Relaxed crystal structures

P8S3 (R3), relaxed in r2SCAN+rVV10:
{"group": "R3", "cell": {"a": 8.207, "c": 14.245}, "sites": [["P", "3a", 0, 0, 0.1355], ["P", "3a", 0, 0, -0.1368], ["P", "9b", 0.0169, 0.2521, 0.065], ["P", "9b", 0.2846, 0.1491, -0.065], ["S", "9b", 0.2877, 0.3799, 0.0033]]}

K6BaS4 (P42/nmc), relaxed in r2SCAN:
{"group": "P4_2/nmc", "origin": 1, "cell": {"a": 10.374, "c": 7.442}, "sites": [["Ba", "2a", 0, 0, 0], ["K", "4d", 0, 0.5, 0.9466], ["K", "8f", 0.2816, 0.2816, 0], ["S", "8g", 0, 0.2561, 0.2023]]}

K2Ba13S14 (I4/m), relaxed in r2SCAN:
{"group": "I4/m", "cell": {"a": 10.186, "c": 19.242}, "sites": [["K", "4e", 0, 0, 0.1777], ["Ba", "2b", 0, 0, 0.5], ["Ba", "8h", 0.3229, 0.8921, 0], ["Ba", "16i", 0.2987, 0.8956, 0.3302], ["S", "4e", 0, 0, 0.3395], ["S", "8h", 0.3903, 0.1977, 0], ["S", "16i", 0.3058, 0.8991, 0.1629]]}

P4S5 (P21/m), relaxed in r2SCAN:
{"group": "P2_1/m", "cell": {"a": 6.524, "b": 11.338, "c": 6.768, "beta": 115.98}, "sites": [["P", "2e", 0.3643, 0.25, 0.2706], ["P", "2e", 0.7858, 0.25, 0.8445], ["P", "4f", 0.9227, 0.1477, 0.3542], ["S", "2e", 0.1406, 0.25, 0.9272], ["S", "4f", 0.2633, 0.1096, 0.4153], ["S", "4f", 0.7245, 0.1096, 0.018]]}
